Relaxed surfaces of Bi2Rh2Li3 (R3m)

Miller indices refer to the conventional cell with roughly a = 4.4 Å, c = 21.7 Å. A slab's termination, or an adsorbate's site, needn't be the most stable one. Unless it was free, the lattice is the bulk crystal's, which may come from another functional.

A (0001) slab (4 Bi, 6 Li and 4 Rh atoms), relaxed in r2SCAN with the first 5 atoms held:
14
Lattice="4.497 0 0 -2.2485 3.8946 0 0 0 27.5285" pbc="T T F"
Bi 0 2.596 11.652
Li 2.249 1.298 13.166
Rh 0 2.596 14.362
Bi 0 0 14.909
Li 2.249 1.298 16.003
Bi 2.249 1.298 7.574
Rh 0 0 8.443
Li 0 2.596 8.943
Rh 2.249 1.298 10.284
Li 0 0 10.848
Li 0 2.596 17.312
Rh 0 0 17.603
Bi 2.249 1.298 18.8
Li 0 0 20.148

A (01-15) slab (8 Bi, 12 Li and 8 Rh atoms), relaxed in r2SCAN with the first 11 atoms held:
28
Lattice="4.497 0 0 2.2485 9.6436 0 0 0 25.8712" pbc="T T F"
Rh 2.249 0.342 10.926
Li 2.249 8.228 11.081
Bi 2.249 5.36 11.982
Rh 4.497 3.626 12.159
Li 2.249 2.49 12.881
Li 4.497 0.682 12.991
Bi 4.497 8.642 13.214
Rh 2.249 7.364 13.806
Li 4.497 5.606 13.962
Bi 4.497 2.739 14.862
Rh 2.249 1.005 15.04
Bi 2.249 4.112 7.329
Li 4.497 5.977 7.262
Li 2.249 1.353 8.293
Rh 4.497 3.888 8.817
Bi 4.497 7.929 9.125
Rh 2.249 6.056 9.259
Li 2.249 3.378 10.189
Bi 4.497 1.643 10.279
Li 4.497 5.625 10.498
Li 2.249 9.513 15.61
Li 4.497 7.718 15.823
Bi 2.249 6.073 16.223
Rh 4.497 4.819 16.477
Li 2.249 3.129 16.888
Bi 2.249 0.157 17.693
Rh 2.249 8.297 17.667
Li 4.497 6.783 18.48
